Relaxed structures from a DFT study of the aqueous cleavage of the Si-O bond of Si(CH2Cl)(OH)2-OSiH3 (a cluster model of a low-k film or a silane's monolayer) by acid hydrolysis with H3O⁺; 3 further explicit waters

They can include metastable forms and fragments. Learned potentials proposed many of the starting structures.

The reactants' complex (1 C, 1 Cl, 16 H, 7 O and 2 Si atoms, charge +1, singlet), relaxed in B3LYP-D4 in a continuum of water:
27
pbc="F F F"
O 0.952 1.083 -1.19
Si -0.073 1.407 0.062
O -1.617 1.046 -0.275
C -0.042 3.206 0.553
Cl 1.609 3.693 1.14
O 0.495 0.471 1.282
Si 1.893 0.169 2.137
O -2.247 -0.916 -2.077
O -1.093 -1.887 1.598
O 1.671 -1.574 -1.458
O -0.6 -2.539 -0.833
H 0.842 1.54 -2.039
H -1.859 0.34 -0.923
H -0.289 3.864 -0.292
H -0.747 3.412 1.371
H 1.88 -1.268 2.486
H 1.899 0.989 3.368
H 3.071 0.482 1.298
H -0.801 -2.317 0.152
H -3.18 -1.188 -2.098
H -2.019 -0.695 -2.996
H -2.046 -1.784 1.752
H -0.723 -0.982 1.635
H 2.386 -1.786 -0.836
H 1.539 -0.6 -1.393
H 0.347 -2.181 -1.054
H -1.247 -1.984 -1.373

The products' complex (1 C, 1 Cl, 16 H, 7 O and 2 Si atoms, charge +1, singlet), relaxed in B3LYP-D4 in a continuum of water:
27
pbc="F F F"
O -0.865 0.688 -1.757
Si -1.52 -0.506 -0.815
O -0.85 -0.293 0.664
C -3.377 -0.384 -0.731
Cl -4.137 -0.464 -2.382
O 1.731 -1.085 1.015
Si 2.144 -2.695 0.987
O 0.809 2.385 -0.63
O 2.87 1.015 -0.251
O -0.536 2.239 1.628
O -1.159 -1.998 -1.362
H -1.11 0.786 -2.691
H -0.83 0.607 1.079
H -3.692 0.567 -0.28
H -3.805 -1.207 -0.141
H 1.649 -3.341 -0.255
H 3.622 -2.735 1.031
H 1.575 -3.405 2.16
H 0.35 2.46 0.265
H 0.204 1.789 -1.169
H 1.702 1.841 -0.469
H 3.513 1.451 0.332
H 2.547 0.219 0.247
H -1.311 2.818 1.716
H -0.048 2.323 2.464
H 0.775 -0.835 0.943
H -0.25 -2.238 -1.598

An intermediate (1 C, 1 Cl, 16 H, 7 O and 2 Si atoms, charge +1, singlet), relaxed in B3LYP-D4 in a continuum of water:
27
pbc="F F F"
O -1.632 -0.977 -0.423
Si -0.216 -0.54 0.305
O 1.239 -1.195 -0.062
C -0.212 0.741 1.689
Cl -1.759 1.698 1.726
O -0.12 0.795 -1.008
Si -1.191 1.04 -2.306
O -2.415 -1.901 3.183
O 3.18 -0.066 -1.677
O 1.941 2.206 -0.891
O -0.438 -2.016 1.52
H -2.062 -1.804 -0.16
H 1.854 -0.761 -0.696
H -0.098 0.301 2.686
H 0.595 1.469 1.533
H -0.6 2.191 -3.025
H -1.209 -0.151 -3.176
H -2.533 1.382 -1.802
H 0.709 1.444 -0.957
H -2.78 -1.002 3.234
H -3.157 -2.454 2.89
H 4.068 -0.324 -1.382
H 3.158 -0.266 -2.627
H 2.572 1.528 -1.235
H 1.959 2.941 -1.524
H 0.358 -2.299 2
H -1.209 -1.979 2.185

An intermediate (1 C, 1 Cl, 16 H, 7 O and 2 Si atoms, charge +1, singlet), relaxed in B3LYP-D4 in a continuum of water:
27
pbc="F F F"
O 2.259 -0.541 0.914
Si 0.874 0.509 -0.016
O 1.566 1.875 0.592
C 1.439 -0.197 -1.671
Cl 0.869 -1.917 -1.85
O -0.2 -0.321 0.89
Si -1.592 -1.184 0.998
O -1.848 0.57 -2.721
O 1.797 -2.99 1.671
O -1.963 2.904 0.775
O -0.394 1.573 -0.816
H 3.165 -0.537 0.564
H 2.28 1.75 1.234
H 1.036 0.35 -2.53
H 2.533 -0.222 -1.752
H -1.269 -2.626 1.11
H -2.318 -0.743 2.212
H -2.44 -0.959 -0.198
H -2.431 -0.12 -2.363
H -2.447 1.223 -3.117
H -0.974 1.187 -1.553
H 0.956 -3.35 1.345
H 1.734 -3.051 2.638
H -1.602 3.769 1.029
H -2.088 2.431 1.614
H 2.046 -1.49 1.198
H -0.992 2.108 -0.197
